Relaxed point defects in TaWC2 (P63/mmc)

Each is one defect in a periodic cell, named by the atoms that it adds and removes. Nearby atoms may have rearranged, and its site needn't be the most stable one. Unless it was free, the lattice is the bulk crystal's, which may come from another functional.

One interstitial H atom (C28HTa14W14), relaxed in r2SCAN with the lattice free:
57
Lattice="6.1084 5.29 0 1.5271 -7.9351 0 0 0 -10.6198" pbc="T T T"
Ta 0 0.001 -10.585
C 1.529 -4.409 -9.282
C 4.582 -4.405 -9.282
C 3.052 -1.763 -9.282
C 6.105 -1.76 -9.282
C 1.532 0.885 -9.282
C 4.582 0.883 -9.277
C 6.109 3.523 -9.282
W 1.529 -6.168 -7.973
W 3.055 -3.526 -7.973
W 6.106 -3.526 -7.973
W 1.529 -0.883 -7.973
W 4.579 -0.882 -7.973
W 3.054 1.767 -7.973
W 6.111 1.763 -7.973
C 1.529 -4.409 -6.664
C 4.582 -4.405 -6.664
C 3.052 -1.763 -6.664
C 6.105 -1.76 -6.665
C 1.532 0.885 -6.665
C 4.582 0.883 -6.67
C 6.109 3.523 -6.665
Ta 0 0.001 -5.362
Ta 3.059 -5.283 -5.326
Ta 1.53 -2.651 -5.326
Ta 4.574 -2.643 -5.326
Ta 3.066 -0.002 -5.326
Ta 6.106 0.012 -5.326
Ta 4.574 2.637 -5.326
C 1.527 -6.161 -3.997
C 3.055 -3.526 -3.981
C 6.1 -3.531 -3.997
C 1.536 -0.886 -3.997
C 4.577 -0.879 -3.984
C 3.059 1.767 -3.984
C 6.109 1.759 -3.984
W 1.527 -4.397 -2.663
W 4.572 -4.413 -2.663
W 3.064 -1.768 -2.663
W 6.076 -1.738 -2.663
H 0 0.001 -2.663
W 1.565 0.899 -2.663
W 4.582 0.883 -2.663
W 6.104 3.487 -2.663
C 1.527 -6.161 -1.33
C 3.055 -3.526 -1.346
C 6.1 -3.531 -1.33
C 1.536 -0.886 -1.33
C 4.577 -0.879 -1.343
C 3.059 1.767 -1.343
C 6.109 1.759 -1.343
Ta 3.059 -5.283 -0.001
Ta 1.53 -2.651 -0.001
Ta 4.574 -2.643 -0.001
Ta 3.066 -0.002 -0.001
Ta 6.106 0.012 -0.001
Ta 4.574 2.637 -0.001
